Relaxed structures from a DFT study of ZrO2 (P42/nmc); tetragonal structure, in shear on (010) along [100]

They can include metastable forms, forms that only their symmetry keeps from distorting, and reference structures, such as a clean host or a free molecule. Many lattices were held, and may come from another functional.

The crystal (ZrO2), relaxed in r2SCAN with its shear strain held at 1.4% and its other strains free:
{"group": "P2/c", "cell": {"a": 3.601, "b": 5.228, "c": 5.058, "beta": 134.58}, "sites": [["O", "2f", 0.5, 0.0532, 0.25], ["O", "2f", 0.5, 0.4468, 0.75], ["Zr", "2e", 0, 0.25, 0.25]]}

The crystal (ZrO2), relaxed in r2SCAN with its shear strain held at 3.5% and its other strains free:
{"group": "P2/c", "cell": {"a": 3.597, "b": 5.232, "c": 5.005, "beta": 133.9}, "sites": [["O", "2f", 0.5, 0.0537, 0.25], ["O", "2f", 0.5, 0.446, 0.75], ["Zr", "2e", 0, 0.2503, 0.25]]}

The crystal (ZrO2), relaxed in r2SCAN with its shear strain held at 7% and its other strains free:
{"group": "P2/c", "cell": {"a": 3.583, "b": 5.252, "c": 4.917, "beta": 132.64}, "sites": [["O", "2f", 0.5, 0.0561, 0.25], ["O", "2f", 0.5, 0.4431, 0.75], ["Zr", "2e", 0, 0.2509, 0.25]]}

The crystal (ZrO2), relaxed in r2SCAN with its shear strain held at 10.5% and its other strains free:
{"group": "P2/c", "cell": {"a": 3.561, "b": 5.287, "c": 4.832, "beta": 131.2}, "sites": [["O", "2f", 0.5, 0.06, 0.25], ["O", "2f", 0.5, 0.4384, 0.75], ["Zr", "2e", 0, 0.2523, 0.25]]}

The crystal (ZrO2), relaxed in r2SCAN with its shear strain held at 14% and its other strains free:
{"group": "P2/c", "cell": {"a": 3.527, "b": 5.334, "c": 4.752, "beta": 129.51}, "sites": [["O", "2f", 0.5, 0.0647, 0.25], ["O", "2f", 0.5, 0.4334, 0.75], ["Zr", "2e", 0, 0.2551, 0.25]]}

The crystal (ZrO2), relaxed in r2SCAN with its shear strain held at 17.5% and its other strains free:
{"group": "P2/c", "cell": {"a": 3.47, "b": 5.401, "c": 4.682, "beta": 127.34}, "sites": [["O", "2f", 0.5, 0.0711, 0.25], ["O", "2f", 0.5, 0.4275, 0.75], ["Zr", "2e", 0, 0.2603, 0.25]]}

The crystal (ZrO2), relaxed in r2SCAN with its shear strain held at 21% and its other strains free:
{"group": "P2/c", "cell": {"a": 3.391, "b": 5.547, "c": 4.629, "beta": 124.69}, "sites": [["O", "2f", 0.5, 0.0834, 0.25], ["O", "2f", 0.5, 0.421, 0.75], ["Zr", "2e", 0, 0.2706, 0.25]]}

The crystal (ZrO2), relaxed in r2SCAN with its shear strain held at 24.5% and its other strains free:
{"group": "P2/c", "cell": {"a": 3.294, "b": 5.896, "c": 4.587, "beta": 121.72}, "sites": [["O", "2f", 0.5, 0.1085, 0.25], ["O", "2f", 0.5, 0.4159, 0.75], ["Zr", "2e", 0, 0.2897, 0.25]]}

The crystal (ZrO2), relaxed in r2SCAN with its shear strain held at 22.75% and its other strains free:
{"group": "P2/c", "cell": {"a": 3.339, "b": 5.694, "c": 4.61, "beta": 123.14}, "sites": [["O", "2f", 0.5, 0.0949, 0.25], ["O", "2f", 0.5, 0.4178, 0.75], ["Zr", "2e", 0, 0.2798, 0.25]]}

The crystal (ZrO2), relaxed in r2SCAN with its shear strain held at 21.88% and its other strains free:
{"group": "P2/c", "cell": {"a": 3.365, "b": 5.613, "c": 4.619, "beta": 123.91}, "sites": [["O", "2f", 0.5, 0.0888, 0.25], ["O", "2f", 0.5, 0.4191, 0.75], ["Zr", "2e", 0, 0.2749, 0.25]]}

The crystal (ZrO2), relaxed in r2SCAN with its shear strain held at 19.47% and its other strains free:
{"group": "P2/c", "cell": {"a": 3.427, "b": 5.475, "c": 4.65, "beta": 125.9}, "sites": [["O", "2f", 0.5, 0.0776, 0.25], ["O", "2f", 0.5, 0.4238, 0.75], ["Zr", "2e", 0, 0.2656, 0.25]]}

The crystal (ZrO2), relaxed in PBEsol with its shear strain held at 1.4% and its other strains free:
{"group": "P2/c", "cell": {"a": 3.584, "b": 5.179, "c": 5.035, "beta": 134.58}, "sites": [["O", "2f", 0.5, 0.0486, 0.25], ["O", "2f", 0.5, 0.4513, 0.75], ["Zr", "2e", 0, 0.25, 0.25]]}

The crystal (ZrO2), relaxed in PBEsol with its shear strain held at 3.5% and its other strains free:
{"group": "P2/c", "cell": {"a": 3.581, "b": 5.184, "c": 4.983, "beta": 133.9}, "sites": [["O", "2f", 0.5, 0.0493, 0.25], ["O", "2f", 0.5, 0.4503, 0.75], ["Zr", "2e", 0, 0.2503, 0.25]]}

The crystal (ZrO2), relaxed in PBEsol with its shear strain held at 7% and its other strains free:
{"group": "P2/c", "cell": {"a": 3.568, "b": 5.203, "c": 4.896, "beta": 132.65}, "sites": [["O", "2f", 0.5, 0.0519, 0.25], ["O", "2f", 0.5, 0.447, 0.75], ["Zr", "2e", 0, 0.2508, 0.25]]}

The crystal (ZrO2), relaxed in PBEsol with its shear strain held at 10.5% and its other strains free:
{"group": "P2/c", "cell": {"a": 3.547, "b": 5.235, "c": 4.811, "beta": 131.23}, "sites": [["O", "2f", 0.5, 0.0558, 0.25], ["O", "2f", 0.5, 0.4421, 0.75], ["Zr", "2e", 0, 0.252, 0.25]]}

The crystal (ZrO2), relaxed in PBEsol with its shear strain held at 14% and its other strains free:
{"group": "P2/c", "cell": {"a": 3.515, "b": 5.279, "c": 4.731, "beta": 129.56}, "sites": [["O", "2f", 0.5, 0.0603, 0.25], ["O", "2f", 0.5, 0.4367, 0.75], ["Zr", "2e", 0, 0.2545, 0.25]]}

The crystal (ZrO2), relaxed in PBEsol with its shear strain held at 17.5% and its other strains free:
{"group": "P2/c", "cell": {"a": 3.463, "b": 5.342, "c": 4.66, "beta": 127.48}, "sites": [["O", "2f", 0.5, 0.0664, 0.25], ["O", "2f", 0.5, 0.4305, 0.75], ["Zr", "2e", 0, 0.259, 0.25]]}

The crystal (ZrO2), relaxed in PBEsol with its shear strain held at 21% and its other strains free:
{"group": "P2/c", "cell": {"a": 3.39, "b": 5.465, "c": 4.603, "beta": 124.95}, "sites": [["O", "2f", 0.5, 0.0772, 0.25], ["O", "2f", 0.5, 0.4234, 0.75], ["Zr", "2e", 0, 0.2676, 0.25]]}

The crystal (ZrO2), relaxed in PBEsol with its shear strain held at 24.5% and its other strains free:
{"group": "P2/c", "cell": {"a": 3.278, "b": 5.856, "c": 4.568, "beta": 121.69}, "sites": [["O", "2f", 0.5, 0.1065, 0.25], ["O", "2f", 0.5, 0.4164, 0.75], ["Zr", "2e", 0, 0.2899, 0.25]]}

The crystal (ZrO2), relaxed in PBEsol with its shear strain held at 22.75% and its other strains free:
{"group": "P2/c", "cell": {"a": 3.336, "b": 5.601, "c": 4.586, "beta": 123.34}, "sites": [["O", "2f", 0.5, 0.0886, 0.25], ["O", "2f", 0.5, 0.4191, 0.75], ["Zr", "2e", 0, 0.2767, 0.25]]}

The crystal (ZrO2), relaxed in PBEsol with its shear strain held at 21.88% and its other strains free:
{"group": "P2/c", "cell": {"a": 3.366, "b": 5.519, "c": 4.593, "beta": 124.19}, "sites": [["O", "2f", 0.5, 0.0819, 0.25], ["O", "2f", 0.5, 0.4213, 0.75], ["Zr", "2e", 0, 0.2715, 0.25]]}

The crystal (ZrO2), relaxed in PBEsol with its shear strain held at 19.82% and its other strains free:
{"group": "P2/c", "cell": {"a": 3.418, "b": 5.414, "c": 4.62, "beta": 125.88}, "sites": [["O", "2f", 0.5, 0.0729, 0.25], ["O", "2f", 0.5, 0.4258, 0.75], ["Zr", "2e", 0, 0.2641, 0.25]]}

The crystal (ZrO2), relaxed in RPBE with its shear strain held at 1.4% and its other strains free:
{"group": "P2/c", "cell": {"a": 3.645, "b": 5.374, "c": 5.119, "beta": 134.58}, "sites": [["O", "2f", 0.5, 0.0644, 0.25], ["O", "2f", 0.5, 0.4355, 0.75], ["Zr", "2e", 0, 0.25, 0.25]]}

The crystal (ZrO2), relaxed in RPBE with its shear strain held at 3.5% and its other strains free:
{"group": "P2/c", "cell": {"a": 3.639, "b": 5.382, "c": 5.066, "beta": 133.88}, "sites": [["O", "2f", 0.5, 0.0652, 0.25], ["O", "2f", 0.5, 0.4347, 0.75], ["Zr", "2e", 0, 0.2506, 0.25]]}

The crystal (ZrO2), relaxed in RPBE with its shear strain held at 7% and its other strains free:
{"group": "P2/c", "cell": {"a": 3.62, "b": 5.407, "c": 4.977, "beta": 132.53}, "sites": [["O", "2f", 0.5, 0.0678, 0.25], ["O", "2f", 0.5, 0.4325, 0.75], ["Zr", "2e", 0, 0.2521, 0.25]]}

The crystal (ZrO2), relaxed in RPBE with its shear strain held at 10.5% and its other strains free:
{"group": "P2/c", "cell": {"a": 3.589, "b": 5.45, "c": 4.893, "beta": 130.94}, "sites": [["O", "2f", 0.5, 0.0718, 0.25], ["O", "2f", 0.5, 0.4286, 0.75], ["Zr", "2e", 0, 0.2547, 0.25]]}

The crystal (ZrO2), relaxed in RPBE with its shear strain held at 14% and its other strains free:
{"group": "P2/c", "cell": {"a": 3.5, "b": 5.586, "c": 4.827, "beta": 128.27}, "sites": [["O", "2f", 0.5, 0.0846, 0.25], ["O", "2f", 0.5, 0.4226, 0.75], ["Zr", "2e", 0, 0.2657, 0.25]]}

The crystal (ZrO2), relaxed in RPBE with its shear strain held at 12.25% and its other strains free:
{"group": "P2/c", "cell": {"a": 3.558, "b": 5.496, "c": 4.854, "beta": 129.86}, "sites": [["O", "2f", 0.5, 0.0761, 0.25], ["O", "2f", 0.5, 0.426, 0.75], ["Zr", "2e", 0, 0.258, 0.25]]}

The crystal (ZrO2), relaxed in RPBE with its shear strain held at 17.5% and its other strains free:
{"group": "P2/c", "cell": {"a": 3.301, "b": 7.622, "c": 4.791, "beta": 123.76}, "sites": [["O", "2f", 0.5, 0.1951, 0.25], ["O", "2f", 0.5, 0.4311, 0.75], ["Zr", "2e", 0, 0.3376, 0.25]]}

The crystal (ZrO2), relaxed in RPBE with its shear strain held at 13.13% and its other strains free:
{"group": "P2/c", "cell": {"a": 3.539, "b": 5.521, "c": 4.837, "beta": 129.25}, "sites": [["O", "2f", 0.5, 0.0784, 0.25], ["O", "2f", 0.5, 0.4248, 0.75], ["Zr", "2e", 0, 0.2601, 0.25]]}
